Relaxed surfaces of PrOs2P2 (P3221)

Miller indices refer to the conventional cell with roughly a = 6.7 Å, c = 7.1 Å. A slab's termination, or an adsorbate's site, needn't be the most stable one. Unless it was free, the lattice is the bulk crystal's, which may come from another functional.

A (20-21) slab (24 Os, 24 P and 12 Pr atoms), relaxed in RPBE with the first 26 atoms held:
60
Lattice="6.7289 0 0 3.3644 15.4015 0 0 0 25.9717" pbc="T T F"
P 8.254 10.758 10.974
Pr 2.043 5.259 11.129
Os 7.203 12.886 11.311
P 4.828 13.204 11.27
Os 5.78 15.396 11.449
Pr 9.371 15.396 11.449
P 1.463 2.186 11.628
Os 3.839 2.505 11.587
Pr 5.408 10.131 11.769
P 4.889 4.632 11.924
Os 8.501 8.736 12.042
P 3.741 7.6 12.421
Os 6.55 3.294 12.798
P 7.105 14.389 13.174
Os 5.136 13.253 13.553
P 4.889 1.955 13.671
Pr 8.772 11.857 13.826
Os 3.839 4.082 14.008
P 1.463 4.401 13.967
Os 2.416 6.593 14.146
Pr 6.007 6.593 14.146
P 8.192 8.785 14.325
Os 3.839 9.103 14.284
Pr 2.043 1.328 14.466
P 4.889 11.231 14.621
Os 8.501 15.335 14.739
P 0.272 1.157 8.167
Os 5.111 0.048 8.35
P 1.592 4.404 8.355
P 4.837 6.74 8.367
Pr 5.426 14.134 8.602
Os 7.122 6.259 8.727
P 4.858 10.946 8.784
Pr 2.636 8.762 8.921
Os 5.931 8.838 8.884
Os 7.186 11.161 9.013
Pr 5.367 3.684 9.1
P 8.236 13.335 9.125
Os 1.802 2.315 9.339
P 3.724 1.056 9.743
Os 3.22 12.051 10.009
P 7.065 7.763 10.57
Os 5.061 6.624 10.772
P 3.732 14.204 15.007
Os 6.583 9.916 15.593
P 3.717 5.532 15.838
Os 1.739 4.408 16.259
Pr 5.404 2.868 16.488
P 4.871 8.624 16.465
Os 3.85 10.808 16.584
Pr 6.081 13.113 16.711
P 8.249 10.999 16.807
Os 9.464 13.086 16.757
Os 0.653 0.188 16.889
Pr 2.051 7.865 17.007
Os 3.194 0.678 17.103
P 1.666 2.331 17.298
Os 5.036 6.536 17.297
P 8.551 15.142 17.409
P 6.943 5.476 17.493

A (20-21) slab (24 Os, 24 P and 12 Pr atoms), relaxed in RPBE with the first 30 atoms held:
60
Lattice="6.7289 0 0 3.3644 15.4015 0 0 0 25.9717" pbc="T T F"
P 0.272 1.157 6.917
Os 5.111 0.048 7.1
P 1.592 4.404 7.105
P 4.837 6.74 7.117
Pr 5.426 14.134 7.352
Os 7.122 6.259 7.477
P 4.858 10.946 7.534
Os 5.931 8.838 7.634
Pr 2.636 8.762 7.671
Pr 5.367 3.684 7.85
Os 7.186 11.161 7.763
P 8.236 13.335 7.875
Os 1.802 2.315 8.089
P 3.724 1.056 8.493
Os 3.22 12.051 8.759
P 7.065 7.763 9.32
Os 5.061 6.624 9.522
P 8.254 10.758 9.724
Pr 2.043 5.259 9.879
P 4.828 13.204 10.02
Os 7.203 12.886 10.061
Os 5.78 15.396 10.199
Pr 9.371 15.396 10.199
Os 3.839 2.505 10.337
P 1.463 2.186 10.378
Pr 5.408 10.131 10.519
P 4.889 4.632 10.674
Os 8.501 8.736 10.792
P 3.741 7.6 11.171
Os 6.55 3.294 11.548
P 7.105 14.408 11.951
Os 5.12 13.273 12.259
P 4.899 1.929 12.456
Pr 8.728 11.839 12.611
P 1.471 4.39 12.725
Os 3.863 4.082 12.772
Os 2.392 6.587 12.905
Pr 5.975 6.616 12.971
Pr 2.04 1.361 13.133
P 8.165 8.811 13.085
Os 3.831 9.106 13.087
P 5.003 11.25 13.301
P 3.647 14.251 13.729
Os 8.3 15.364 13.714
Os 6.584 9.932 14.377
P 3.707 5.531 14.601
Os 1.731 4.409 15.014
Pr 5.386 2.896 15.27
P 4.867 8.65 15.263
Os 3.875 10.849 15.262
Pr 6.04 13.127 15.465
Os 9.448 13.094 15.51
Os 0.653 0.199 15.62
P 8.259 11.013 15.584
Pr 2.054 7.883 15.761
Os 3.188 0.672 15.857
P 1.669 2.325 16.018
Os 5.028 6.544 16.057
P 6.943 5.494 16.245
P 8.562 15.143 16.248

A (20-21) slab (24 Os, 24 P and 12 Pr atoms), relaxed in RPBE with the first 30 atoms held:
60
Lattice="6.7289 0 0 3.3644 15.4015 0 0 0 25.9717" pbc="T T F"
P 6.943 5.476 7.228
P 8.551 15.142 7.313
P 1.666 2.331 7.423
Os 5.036 6.536 7.425
Os 3.194 0.678 7.618
Pr 2.051 7.865 7.715
Os 0.653 0.188 7.832
P 8.249 10.999 7.915
Pr 6.081 13.113 8.011
Os 9.464 13.086 7.964
Os 3.85 10.808 8.137
Pr 5.404 2.868 8.233
P 4.871 8.624 8.257
Os 1.739 4.408 8.463
P 3.717 5.532 8.883
Os 6.583 9.916 9.129
P 3.732 14.204 9.715
Os 8.501 15.335 9.983
P 4.889 11.231 10.1
Pr 2.043 1.328 10.256
P 8.192 8.785 10.396
Os 3.839 9.103 10.437
Os 2.416 6.593 10.576
Pr 6.007 6.593 10.576
Os 3.839 4.082 10.714
P 1.463 4.401 10.755
Pr 8.772 11.857 10.896
P 4.889 1.955 11.051
Os 5.136 13.253 11.169
P 7.105 14.389 11.548
Os 6.55 3.312 11.95
P 3.775 7.584 12.329
Os 8.522 8.705 12.635
P 4.896 4.66 12.811
Pr 5.413 10.166 12.94
P 1.48 2.217 13.139
Os 3.86 2.52 13.154
Os 2.424 0.019 13.311
Pr 9.359 15.354 13.299
Pr 2.006 5.279 13.494
Os 7.198 12.877 13.482
P 4.808 13.164 13.475
P 8.367 10.73 13.667
Os 5.089 6.622 13.981
P 7.085 7.77 14.108
Os 3.228 11.979 14.775
P 3.75 1.07 15.007
Os 1.822 2.338 15.429
Pr 5.357 3.668 15.63
Os 7.239 11.049 15.632
P 8.248 13.3 15.638
Pr 2.798 8.747 15.745
Os 6.118 8.804 15.931
P 4.916 10.918 15.913
Os 7.161 6.385 16.052
Pr 5.458 14.139 16.128
P 1.542 4.453 16.243
Os 5.14 0.031 16.377
P 4.847 6.661 16.382
P 0.301 1.145 16.568

A (20-21) slab with H added as an adsorbate (1 H, 24 Os, 24 P and 12 Pr atoms), relaxed in RPBE with the first 30 atoms held:
61
Lattice="6.7289 0 0 3.3644 15.4015 0 0 0 25.9717" pbc="T T F"
P 6.943 5.476 7.228
P 8.551 15.142 7.313
P 1.666 2.331 7.423
Os 5.036 6.536 7.425
Os 3.194 0.678 7.618
Pr 2.051 7.865 7.715
Os 0.653 0.188 7.832
P 8.249 10.999 7.915
Pr 6.081 13.113 8.011
Os 9.464 13.086 7.964
Os 3.85 10.808 8.137
Pr 5.404 2.868 8.233
P 4.871 8.624 8.257
Os 1.739 4.408 8.463
P 3.717 5.532 8.883
Os 6.583 9.916 9.129
P 3.732 14.204 9.715
Os 8.501 15.335 9.983
P 4.889 11.231 10.1
Pr 2.043 1.328 10.256
P 8.192 8.785 10.396
Os 3.839 9.103 10.437
Os 2.416 6.593 10.576
Pr 6.007 6.593 10.576
Os 3.839 4.082 10.714
P 1.463 4.401 10.755
Pr 8.772 11.857 10.896
P 4.889 1.955 11.051
Os 5.136 13.253 11.169
P 7.105 14.389 11.548
Os 6.552 3.313 11.944
P 3.774 7.582 12.332
Os 8.521 8.702 12.636
P 4.894 4.657 12.814
Pr 5.41 10.164 12.947
P 1.486 2.213 13.118
Os 3.865 2.517 13.158
Os 2.419 0.013 13.309
Pr 9.378 15.352 13.275
Pr 2 5.275 13.501
Os 7.2 12.881 13.475
P 4.817 13.172 13.491
P 8.369 10.729 13.663
Os 5.088 6.619 13.985
P 7.085 7.772 14.118
Os 3.224 11.985 14.771
P 3.743 1.05 14.999
Os 1.807 2.323 15.393
Os 7.243 11.048 15.624
P 8.241 13.306 15.612
Pr 5.319 3.666 15.657
Pr 2.791 8.75 15.749
Os 6.104 8.807 15.931
P 4.917 10.933 15.916
Os 7.152 6.36 16.041
Pr 5.465 14.175 16.2
P 1.524 4.42 16.26
P 4.845 6.675 16.385
P 6.955 1.118 16.512
Os 8.408 15.397 16.481
H 7.279 15.174 17.732

A (20-21) slab with H added as an adsorbate (1 H, 24 Os, 24 P and 12 Pr atoms), relaxed in RPBE with the first 30 atoms held:
61
Lattice="6.7289 0 0 3.3644 15.4015 0 0 0 25.9717" pbc="T T F"
P 0.272 1.157 6.917
Os 5.111 0.048 7.1
P 1.592 4.404 7.105
P 4.837 6.74 7.117
Pr 5.426 14.134 7.352
Os 7.122 6.259 7.477
P 4.858 10.946 7.534
Os 5.931 8.838 7.634
Pr 2.636 8.762 7.671
Pr 5.367 3.684 7.85
Os 7.186 11.161 7.763
P 8.236 13.335 7.875
Os 1.802 2.315 8.089
P 3.724 1.056 8.493
Os 3.22 12.051 8.759
P 7.065 7.763 9.32
Os 5.061 6.624 9.522
P 8.254 10.758 9.724
Pr 2.043 5.259 9.879
P 4.828 13.204 10.02
Os 7.203 12.886 10.061
Os 5.78 15.396 10.199
Pr 9.371 15.396 10.199
Os 3.839 2.505 10.337
P 1.463 2.186 10.378
Pr 5.408 10.131 10.519
P 4.889 4.632 10.674
Os 8.501 8.736 10.792
P 3.741 7.6 11.171
Os 6.55 3.294 11.548
P 7.103 14.409 11.95
Os 5.115 13.279 12.257
P 4.896 1.932 12.462
Pr 8.722 11.839 12.614
P 1.479 4.389 12.717
Os 3.864 4.084 12.775
Os 2.391 6.592 12.901
Pr 5.992 6.609 12.964
Pr 2.038 1.362 13.136
P 8.173 8.804 13.103
Os 3.83 9.106 13.074
P 4.996 11.255 13.291
P 3.64 14.248 13.734
Os 8.29 15.362 13.72
Os 6.571 9.938 14.362
P 3.697 5.551 14.604
Os 1.72 4.401 14.993
P 4.857 8.649 15.231
Pr 5.36 2.898 15.291
Os 3.874 10.852 15.25
Pr 6.034 13.118 15.471
Os 9.438 13.094 15.516
Os 0.642 0.201 15.62
P 8.255 11 15.576
Pr 2.055 7.829 15.842
Os 3.171 0.669 15.86
P 1.657 2.335 16.012
Os 4.941 6.593 16.143
P 6.867 5.516 16.162
P 8.549 15.143 16.252
H 3.816 6.843 17.404

A (20-21) slab with H added as an adsorbate (1 H, 24 Os, 24 P and 12 Pr atoms), relaxed in RPBE with the first 30 atoms held:
61
Lattice="6.7289 0 0 3.3644 15.4015 0 0 0 25.9717" pbc="T T F"
P 0.272 1.157 6.917
Os 5.111 0.048 7.1
P 1.592 4.404 7.105
P 4.837 6.74 7.117
Pr 5.426 14.134 7.352
Os 7.122 6.259 7.477
P 4.858 10.946 7.534
Os 5.931 8.838 7.634
Pr 2.636 8.762 7.671
Pr 5.367 3.684 7.85
Os 7.186 11.161 7.763
P 8.236 13.335 7.875
Os 1.802 2.315 8.089
P 3.724 1.056 8.493
Os 3.22 12.051 8.759
P 7.065 7.763 9.32
Os 5.061 6.624 9.522
P 8.254 10.758 9.724
Pr 2.043 5.259 9.879
P 4.828 13.204 10.02
Os 7.203 12.886 10.061
Os 5.78 15.396 10.199
Pr 9.371 15.396 10.199
Os 3.839 2.505 10.337
P 1.463 2.186 10.378
Pr 5.408 10.131 10.519
P 4.889 4.632 10.674
Os 8.501 8.736 10.792
P 3.741 7.6 11.171
Os 6.55 3.294 11.548
P 7.098 14.405 11.945
Os 5.128 13.251 12.261
P 4.9 1.925 12.455
Pr 8.698 11.859 12.597
P 1.473 4.392 12.729
Os 3.867 4.08 12.769
Os 2.404 6.59 12.907
Pr 5.99 6.617 12.951
Pr 2.054 1.37 13.131
P 8.183 8.824 13.089
Os 3.824 9.127 13.113
P 4.964 11.23 13.329
P 3.649 14.242 13.715
Os 8.297 15.347 13.706
Os 6.593 9.924 14.364
P 3.722 5.53 14.592
Os 1.751 4.402 15.017
P 4.894 8.607 15.23
Pr 5.402 2.888 15.263
Os 3.893 10.832 15.38
Pr 6.013 13.107 15.496
Os 9.413 13.082 15.465
Os 0.649 0.203 15.587
P 8.255 10.988 15.575
Pr 2.075 7.865 15.766
Os 3.177 0.652 15.855
P 1.676 2.319 16.032
Os 5.042 6.517 16.063
P 8.561 15.13 16.219
P 6.961 5.476 16.259
H 4.589 11.004 16.88

A (20-21) slab with N added as an adsorbate (1 N, 24 Os, 24 P and 12 Pr atoms), relaxed in RPBE with the first 30 atoms held:
61
Lattice="6.7289 0 0 3.3644 15.4015 0 0 0 25.9717" pbc="T T F"
P 6.943 5.476 7.228
P 8.551 15.142 7.313
P 1.666 2.331 7.423
Os 5.036 6.536 7.425
Os 3.194 0.678 7.618
Pr 2.051 7.865 7.715
Os 0.653 0.188 7.832
P 8.249 10.999 7.915
Pr 6.081 13.113 8.011
Os 9.464 13.086 7.964
Os 3.85 10.808 8.137
Pr 5.404 2.868 8.233
P 4.871 8.624 8.257
Os 1.739 4.408 8.463
P 3.717 5.532 8.883
Os 6.583 9.916 9.129
P 3.732 14.204 9.715
Os 8.501 15.335 9.983
P 4.889 11.231 10.1
Pr 2.043 1.328 10.256
P 8.192 8.785 10.396
Os 3.839 9.103 10.437
Os 2.416 6.593 10.576
Pr 6.007 6.593 10.576
Os 3.839 4.082 10.714
P 1.463 4.401 10.755
Pr 8.772 11.857 10.896
P 4.889 1.955 11.051
Os 5.136 13.253 11.169
P 7.105 14.389 11.548
Os 6.548 3.311 11.959
P 3.721 7.599 12.345
Os 8.445 8.727 12.665
P 4.883 4.665 12.815
Pr 5.452 10.128 12.887
P 1.48 2.193 13.133
Os 3.875 2.51 13.14
Os 2.427 0.013 13.288
Pr 9.385 15.32 13.267
Pr 1.997 5.212 13.508
Os 7.237 12.874 13.467
P 4.861 13.161 13.464
P 8.33 10.761 13.733
Os 5.046 6.633 14
P 7.041 7.725 14.167
Os 3.272 12.011 14.706
P 3.789 1.05 14.961
Os 1.872 2.273 15.402
Pr 5.447 3.633 15.606
P 8.308 13.346 15.609
Pr 2.747 8.493 15.723
P 4.949 10.871 15.721
Os 7.234 11.204 15.794
Os 7.181 6.133 15.941
Os 6.075 8.785 16.022
Pr 5.498 14.131 16.112
Os 5.154 0.07 16.385
P 1.717 4.369 16.396
P 4.966 6.685 16.455
P 0.335 1.137 16.581
N 7.686 9.592 16.745

A (20-21) slab with N added as an adsorbate (1 N, 24 Os, 24 P and 12 Pr atoms), relaxed in RPBE with the first 30 atoms held:
61
Lattice="6.7289 0 0 3.3644 15.4015 0 0 0 25.9717" pbc="T T F"
P 0.272 1.157 6.917
Os 5.111 0.048 7.1
P 1.592 4.404 7.105
P 4.837 6.74 7.117
Pr 5.426 14.134 7.352
Os 7.122 6.259 7.477
P 4.858 10.946 7.534
Os 5.931 8.838 7.634
Pr 2.636 8.762 7.671
Pr 5.367 3.684 7.85
Os 7.186 11.161 7.763
P 8.236 13.335 7.875
Os 1.802 2.315 8.089
P 3.724 1.056 8.493
Os 3.22 12.051 8.759
P 7.065 7.763 9.32
Os 5.061 6.624 9.522
P 8.254 10.758 9.724
Pr 2.043 5.259 9.879
P 4.828 13.204 10.02
Os 7.203 12.886 10.061
Os 5.78 15.396 10.199
Pr 9.371 15.396 10.199
Os 3.839 2.505 10.337
P 1.463 2.186 10.378
Pr 5.408 10.131 10.519
P 4.889 4.632 10.674
Os 8.501 8.736 10.792
P 3.741 7.6 11.171
Os 6.55 3.294 11.548
P 7.07 14.388 11.974
Os 5.047 13.261 12.293
P 4.897 1.939 12.46
Pr 8.806 11.863 12.496
P 1.47 4.407 12.72
Os 3.864 4.094 12.76
Os 2.389 6.598 12.893
Pr 5.998 6.628 12.946
Pr 2.044 1.402 13.123
P 8.206 8.829 13.08
Os 3.863 9.109 13.077
P 4.946 11.215 13.344
Os 8.302 15.376 13.724
P 3.621 14.29 13.799
Os 6.616 9.954 14.338
P 3.728 5.549 14.574
Os 1.737 4.48 15.006
P 4.908 8.62 15.22
Pr 5.381 2.92 15.295
P 8.312 11.085 15.339
Pr 6.147 13.31 15.337
Os 3.871 10.759 15.417
Os 0.616 0.386 15.602
Os 9.463 13.15 15.689
Pr 2.089 7.89 15.751
Os 3.223 0.785 15.861
P 1.668 2.413 16.031
Os 5.022 6.532 16.067
P 6.957 5.533 16.274
P 8.571 15.221 16.263
N 4.328 12.33 16.418
